Relaxed surfaces of BaZnOSe (Cmcm)

Miller indices refer to the conventional cell with roughly a = 4.0 Å, b = 13.2 Å, c = 6.3 Å. A slab's termination, or an adsorbate's site, needn't be the most stable one. Unless it was free, the lattice is the bulk crystal's, which may come from another functional.

A (150) slab (10 Ba, 10 O, 10 Se and 10 Zn atoms), relaxed in r2SCAN:
40
Lattice="6.1876 0 0 0 12.1669 0 0 0 26.7684" pbc="T T F"
Se 4.641 8.986 7.73
Zn 4.641 11.238 8.285
Ba 1.547 9.894 8.982
O 3.176 12.113 9.117
O 6.106 12.113 9.117
Ba 4.641 2.373 9.188
Zn 1.547 0.807 9.828
Se 1.547 3.171 9.856
Se 4.641 5.689 10.066
Zn 4.641 8.135 10.059
O 0.015 8.785 11.103
O 3.078 8.785 11.103
Ba 1.547 6.27 11.175
Ba 4.641 11.197 11.415
Se 1.547 11.876 12.142
Zn 1.547 9.439 12.165
Zn 4.641 4.712 12.289
Se 4.641 2.252 12.406
Ba 1.547 2.875 13.304
O 0 5.321 13.384
O 3.094 5.321 13.384
Ba 4.641 7.768 13.464
Se 1.547 8.391 14.363
Zn 1.547 5.93 14.479
Zn 4.641 1.203 14.604
Se 4.641 10.933 14.627
Ba 1.547 11.612 15.354
Ba 4.641 4.372 15.593
O 3.109 1.858 15.666
O 6.172 1.858 15.666
Zn 1.547 2.508 16.709
Se 1.547 4.954 16.702
Se 4.641 7.471 16.912
Zn 4.641 9.835 16.94
Ba 1.547 8.27 17.58
O 0.082 10.696 17.652
O 3.012 10.696 17.652
Ba 4.641 0.748 17.786
Zn 1.547 11.571 18.483
Se 1.547 1.656 19.038

A (130) slab (8 Ba, 8 O, 8 Se and 8 Zn atoms), relaxed in r2SCAN:
32
Lattice="6.1876 0 0 0 9.0222 0 0 0 26.4696" pbc="T T F"
Se 4.641 5.667 8.299
Zn 4.641 7.974 8.316
Ba 4.641 2.302 8.432
Se 1.547 3.265 8.84
O 3.18 8.996 8.919
O 6.102 8.996 8.919
Ba 1.547 6.678 9.276
Zn 1.547 0.952 9.405
Zn 4.641 5.416 10.807
Ba 4.641 8.686 11.379
Se 4.641 3.064 11.572
O 0.02 6.283 11.625
O 3.074 6.283 11.625
Se 1.547 0.527 11.919
Ba 1.547 3.916 12.208
Zn 1.547 7.194 12.499
Zn 4.641 2.542 13.971
Ba 4.641 5.82 14.261
Se 4.641 0.187 14.551
O 3.114 3.453 14.844
O 6.168 3.453 14.844
Se 1.547 6.672 14.898
Ba 1.547 1.05 15.091
Zn 1.547 4.32 15.663
Zn 4.641 8.784 17.065
Ba 4.641 3.058 17.193
O 0.086 0.74 17.551
O 3.008 0.74 17.551
Se 4.641 6.471 17.629
Ba 1.547 7.434 18.037
Zn 1.547 1.761 18.154
Se 1.547 4.069 18.17
